Relaxed point defects in Al2Mo3O12 (Pbcn)

Each is one defect in a periodic cell, named by the atoms that it adds and removes. Nearby atoms may have rearranged, and its site needn't be the most stable one. Unless it was free, the lattice is the bulk crystal's, which may come from another functional.

V in place of one Mo atom (Al8Mo11O48V, charge +1), loosely relaxed in r2SCAN:
68
Lattice="0 9.0476 0 0 0 9.1303 12.541 0 0" pbc="T T T"
O 9.307 6.257 0.027
O 9.37 1.579 0.241
Al 1.486 2.223 0.271
Al 4.711 6.758 0.269
O 12.226 1.709 0.565
O 6.496 6.167 0.562
O 8.08 3.793 0.794
O 10.863 8.237 0.785
Mo 8.064 5.536 1.038
Mo 10.764 0.911 1.095
O 11.675 5.65 1.087
O 5.165 8.31 1.263
O 6.909 1.471 1.389
O 1.268 3.726 1.405
O 2.125 1.174 1.727
O 4.161 5.88 1.843
Mo 0.083 4.719 2.238
Mo 6.026 0.302 2.331
O 8.309 5.919 2.749
O 10.664 1.189 2.847
O 11.555 3.618 3.134
O 7.159 8.371 3.227
V 2.63 0.76 3.281
O 0.911 5.828 3.317
O 4.641 1.022 3.374
Mo 4.425 5.412 3.516
O 4.365 3.639 3.677
O 2.026 8.311 3.694
O 5.977 6.082 3.994
O 1.777 2.083 4.163
Al 10.909 2.324 4.281
Al 7.71 6.798 4.301
O 9.239 2.907 4.523
O 3.215 6.131 4.543
O 9.437 7.447 4.589
Al 1.509 6.83 4.804
Al 4.654 2.304 4.933
O 2.857 1.592 5.037
O 6.478 2.798 4.995
O 12.292 7.465 5.037
O 10.837 0.831 5.363
O 7.975 5.282 5.428
Mo 7.981 3.531 5.583
Mo 10.751 8.124 5.559
O 11.736 3.189 5.655
O 7.134 7.839 5.749
O 1.092 5.336 5.93
O 5.104 0.837 6.033
O 4.227 3.391 6.346
O 2.12 7.739 6.336
Mo 0.004 4.267 6.798
Mo 6.207 8.795 6.892
O 8.286 3.076 7.256
O 10.505 7.759 7.259
O 11.324 5.244 7.613
O 7.272 0.694 7.934
O 5.28 7.69 7.872
O 0.909 3.326 7.969
Mo 1.787 8.074 8.03
Mo 4.435 3.568 8.086
O 1.633 0.762 8.239
O 4.327 5.282 8.401
O 0.279 7.281 8.447
O 6.014 2.959 8.534
Al 11.066 6.727 8.775
Al 7.712 2.261 8.906
O 3.242 2.693 9.021
O 3.024 7.456 9.123

V in place of one Mo atom (Al8Mo11O48V, charge +3), loosely relaxed in r2SCAN:
68
Lattice="0 9.0476 0 0 0 9.1303 12.541 0 0" pbc="T T T"
O 9.531 1.595 0.073
Al 1.5 2.181 0.144
O 3.1 7.555 0.051
O 9.374 6.428 0.168
Al 4.815 6.807 0.324
O 6.561 6.13 0.595
O 11.214 8.44 0.703
O 8.212 3.796 0.765
O 12.275 2.393 0.945
O 11.556 5.37 0.986
Mo 10.853 1.07 1.053
Mo 8.133 5.534 1.07
O 7.139 1.344 1.182
O 5.189 8.268 1.468
O 2.036 1.381 1.743
O 4.188 5.787 1.762
V 12.152 4.126 1.88
O 1.597 4.117 2.228
Mo 6.315 0.273 2.319
O 10.395 1.189 2.717
O 8.315 5.792 2.802
O 0.897 5.043 2.911
O 11.083 3.696 3.055
O 7.489 8.281 3.127
Mo 1.787 1 3.46
O 5.424 1.224 3.498
Mo 4.424 5.478 3.484
O 1.756 8.3 3.737
O 0.215 1.697 3.841
O 4.533 3.748 3.761
O 5.924 6.243 3.965
Al 10.976 2.211 4.291
Al 7.72 6.792 4.288
O 3.057 6.149 4.382
O 3.006 1.715 4.488
O 9.27 2.795 4.631
O 9.468 7.318 4.677
Al 4.752 2.273 4.903
Al 1.558 6.931 5
O 12.307 7.348 5.016
O 10.782 0.727 5.335
O 6.51 2.854 5.284
O 7.976 5.3 5.398
Mo 10.774 8.037 5.582
O 11.701 3.22 5.678
Mo 8.061 3.558 5.661
O 7.103 7.865 5.695
O 1.079 5.328 5.85
O 5.02 0.804 6.07
O 4.134 3.287 6.38
O 2.164 7.778 6.466
Mo 12.515 4.302 6.78
Mo 6.24 8.851 6.865
O 10.626 7.788 7.319
O 8.416 3.236 7.364
O 11.269 5.278 7.54
O 7.384 0.842 7.725
O 5.432 7.801 8.014
O 0.867 3.425 8.051
Mo 4.42 3.627 8.081
Mo 1.767 8.011 8.17
O 4.382 5.371 8.314
O 1.281 0.668 8.381
O 5.993 3.004 8.533
O 0.402 6.99 8.569
Al 7.751 2.312 8.847
Al 11.092 6.739 8.773
O 3.159 2.842 9.071

V in place of one Mo atom (Al8Mo11O48V, charge +2, atomic moments summing to 0.9 μB), loosely relaxed in r2SCAN:
68
Lattice="0 9.0476 0 0 0 9.1303 12.541 0 0" pbc="T T T"
O 9.325 6.226 0.031
Al 1.488 2.235 0.247
Al 4.707 6.719 0.253
O 9.335 1.582 0.358
O 6.496 6.194 0.549
O 12.234 1.721 0.552
O 10.883 8.245 0.748
O 8.014 3.799 0.845
Mo 8.057 5.55 1.042
O 11.737 5.645 1.044
Mo 10.783 0.909 1.116
O 6.749 1.484 1.39
O 5.067 8.287 1.358
O 1.308 3.668 1.468
O 2.17 1.112 1.702
O 4.175 5.809 1.825
Mo 0.105 4.715 2.227
Mo 5.903 0.339 2.388
O 8.295 5.981 2.741
O 10.772 1.154 2.88
O 11.562 3.634 3.119
V 2.556 0.747 3.258
O 0.925 5.814 3.325
O 7.079 8.466 3.272
O 4.5 1.082 3.516
Mo 4.466 5.413 3.515
O 2.143 8.253 3.614
O 4.467 3.639 3.751
O 5.993 6.13 3.999
O 1.049 1.616 4.057
Al 10.999 2.315 4.293
Al 7.739 6.826 4.315
O 3.233 6.111 4.529
O 9.457 7.493 4.548
O 9.373 2.98 4.591
O 2.102 1.979 4.79
Al 1.522 6.793 4.816
Al 4.913 2.328 4.962
O 12.338 7.515 4.997
O 6.636 2.796 5.054
O 10.844 0.851 5.409
O 8.031 5.324 5.451
Mo 10.774 8.138 5.536
O 11.885 3.168 5.64
Mo 8.119 3.583 5.654
O 7.182 7.838 5.785
O 5.148 0.818 6.015
O 1.134 5.371 5.969
O 4.084 3.189 6.313
O 2.154 7.806 6.274
Mo 0.052 4.276 6.812
Mo 6.252 8.798 6.918
O 10.512 7.72 7.221
O 8.394 3.134 7.331
O 11.321 5.21 7.591
O 7.312 0.723 7.942
O 5.311 7.716 7.909
O 0.986 3.367 7.992
Mo 4.409 3.516 8.043
Mo 1.806 8.074 7.987
O 1.66 0.762 8.243
O 4.339 5.243 8.326
O 6.02 2.965 8.43
O 0.295 7.276 8.372
Al 11.076 6.716 8.748
Al 7.713 2.282 8.936
O 3.285 2.672 9.083
O 3.026 7.409 9.072

V in place of one Mo atom (Al8Mo11O48V, atomic moments summing to 0.8 μB), loosely relaxed in r2SCAN:
68
Lattice="0 9.0476 0 0 0 9.1303 12.541 0 0" pbc="T T T"
O 9.468 1.613 0.053
O 9.333 6.154 0.056
Al 4.777 6.77 0.308
Al 1.505 2.254 0.352
O 12.254 1.672 0.653
O 6.539 6.144 0.663
O 8.031 3.699 0.835
O 10.799 8.237 0.845
Mo 10.722 0.934 1.082
O 7.066 1.203 1.071
Mo 8.093 5.44 1.079
O 11.72 5.745 1.103
O 1.216 3.751 1.488
O 5.073 8.212 1.508
O 2.067 1.262 1.832
O 4.141 5.731 1.752
Mo 6.263 0.211 2.276
Mo 0.023 4.761 2.285
O 10.399 1.258 2.785
O 8.419 5.761 2.782
O 11.397 3.71 3.091
O 7.46 8.233 3.066
V 1.809 0.971 3.479
O 5.462 1.229 3.458
Mo 4.445 5.454 3.462
O 0.831 5.785 3.459
O 4.462 3.721 3.747
O 1.673 8.305 3.793
O 0.261 1.594 3.914
O 6.013 6.126 3.865
Al 11.062 2.26 4.246
Al 7.765 6.773 4.236
O 3.031 1.625 4.462
O 3.218 6.248 4.456
O 9.332 2.866 4.63
O 9.478 7.403 4.632
Al 4.734 2.237 4.869
Al 1.502 6.794 4.898
O 6.515 2.882 5.228
O 12.28 7.404 5.229
O 10.814 0.795 5.394
O 8.027 5.317 5.394
Mo 8.076 3.575 5.641
O 7.063 7.794 5.647
O 11.734 3.28 5.679
Mo 10.723 8.104 5.653
O 5.055 0.78 6.04
O 1.207 5.314 6.04
O 4.11 3.243 6.348
O 2.145 7.778 6.372
Mo 6.255 8.809 6.83
Mo 0.022 4.289 6.852
O 8.402 3.263 7.344
O 10.408 7.795 7.356
O 7.453 0.795 7.603
O 11.373 5.327 7.635
O 0.844 3.298 8.044
Mo 4.447 3.577 8.043
O 5.454 7.817 8.036
Mo 1.823 8.11 8.069
O 1.765 0.803 8.316
O 4.511 5.324 8.27
O 6.008 2.882 8.445
O 0.264 7.407 8.47
Al 7.76 2.243 8.801
Al 11.052 6.779 8.82
O 3.229 2.866 9.092
O 3.059 7.391 9.091

V in place of one Mo atom (Al16Mo23O96V, charge -1), loosely relaxed in r2SCAN:
136
Lattice="0 9.0476 9.1303 0 9.0476 -9.1303 -12.541 9.0476 0" pbc="T T T"
O -4.526 12.757 -8.298
Mo -1.83 9.96 -8.035
O -8.427 14.807 -7.364
O -2.154 10.266 -6.332
O -1.154 12.743 -6.087
Mo -8.098 14.49 -5.66
Mo -10.712 19.008 -5.658
O -11.751 14.789 -5.643
O -8.022 12.749 -5.41
O -10.753 17.262 -5.41
O -6.549 15.207 -5.246
O -12.272 19.668 -5.23
Al -1.465 11.359 -4.934
Al -4.781 15.826 -4.889
O -9.337 15.186 -4.631
O -9.477 19.724 -4.624
O -3.068 7.406 -4.451
O -3.208 11.941 -4.495
Al -7.768 11.299 -4.242
Al -11.05 15.833 -4.238
O -0.257 7.432 -3.884
O -6.003 11.92 -3.885
O -1.765 9.869 -3.724
O -4.53 14.378 -3.724
O -5.485 7.82 -3.487
O -0.793 12.326 -3.456
Mo -4.45 12.635 -3.475
O -5.487 16.87 -3.491
Mo -1.811 8.134 -3.445
O -11.34 14.382 -3.055
O -7.479 9.851 -3.048
O -7.479 18.901 -3.044
O -8.416 12.323 -2.796
O -10.38 16.848 -2.791
O -8.416 21.371 -2.787
Mo -0.002 4.295 -2.289
Mo -6.273 8.822 -2.283
Mo 0.001 13.343 -2.275
Mo -6.271 17.871 -2.282
O -4.126 12.325 -1.768
O -2.161 16.848 -1.774
O -2.084 7.807 -1.735
O -1.202 5.321 -1.517
O -5.069 9.853 -1.515
O -1.205 14.381 -1.51
O -5.065 18.901 -1.518
O -7.059 7.819 -1.079
O -11.748 12.324 -1.109
Mo -8.093 12.636 -1.09
O -7.053 16.868 -1.075
Mo -10.707 17.161 -1.086
O -11.736 21.398 -1.066
Mo -8.087 21.679 -1.085
O -10.777 9.868 -0.835
O -8.012 14.379 -0.843
O -10.782 18.904 -0.836
O -6.539 11.922 -0.679
O -12.246 16.445 -0.667
O -6.533 20.966 -0.683
O -12.284 25.524 -0.68
Al -4.774 11.3 -0.323
Al -1.493 15.833 -0.327
Al -4.764 20.349 -0.32
Al -1.444 6.717 -0.24
O -9.474 7.405 -0.112
O -9.334 11.941 -0.069
O -9.456 16.464 -0.067
O -9.325 20.977 -0.055
O -3.218 6.167 0.067
O -3.068 10.669 0.071
O -3.206 15.185 0.066
O -3.065 19.725 0.062
Al -7.775 6.784 0.317
Al -7.76 15.825 0.324
Al -11.046 20.353 0.323
Al -11.077 11.361 0.372
O -0.271 1.576 0.667
O -6.009 6.159 0.684
O -0.266 10.68 0.688
O -5.993 15.203 0.682
O -4.519 12.748 0.847
O -1.789 17.263 0.844
O -1.745 8.231 0.859
Mo -4.451 5.45 1.089
O -0.787 5.695 1.113
Mo -1.819 9.966 1.094
O -5.481 10.262 1.08
Mo -4.444 14.489 1.096
O -0.792 14.787 1.078
O -5.472 19.31 1.081
O -7.486 8.232 1.512
O -11.385 12.746 1.524
O -7.459 17.276 1.516
O -11.333 21.803 1.523
O -10.389 10.268 1.77
O -8.397 14.807 1.77
O -10.393 19.329 1.769
V 0 4.72 2.284
Mo -6.281 9.261 2.28
Mo -0.001 13.788 2.283
Mo -6.261 18.308 2.287
O -4.146 5.76 2.796
O -2.152 10.281 2.797
O -4.115 14.807 2.799
O -5.081 8.23 3.048
O -1.208 12.754 3.043
O -5.054 17.279 3.053
O -7.07 10.26 3.487
Mo -8.092 14.498 3.477
O -11.755 14.742 3.457
Mo -10.724 19.012 3.472
O -7.062 19.306 3.487
O -8.016 12.757 3.736
O -10.797 17.277 3.705
O -6.533 15.207 3.88
O -12.278 19.725 3.878
Al -1.496 11.305 4.243
Al -4.767 15.832 4.249
O -9.324 15.215 4.499
O -9.475 19.717 4.494
O -3.085 7.417 4.631
O -3.217 11.929 4.622
Al -11.097 15.766 4.808
Al -7.778 11.301 4.887
O -0.294 7.401 5.234
O -6.008 11.917 5.251
O -1.762 9.858 5.404
O -4.532 14.37 5.404
O -0.806 12.35 5.632
Mo -1.835 8.115 5.652
Mo -4.456 12.631 5.652
O -11.34 14.372 6.086
O -10.454 16.857 6.302
O -4.126 12.324 7.354
Mo -10.73 17.18 8.012
O -8.011 14.371 8.291
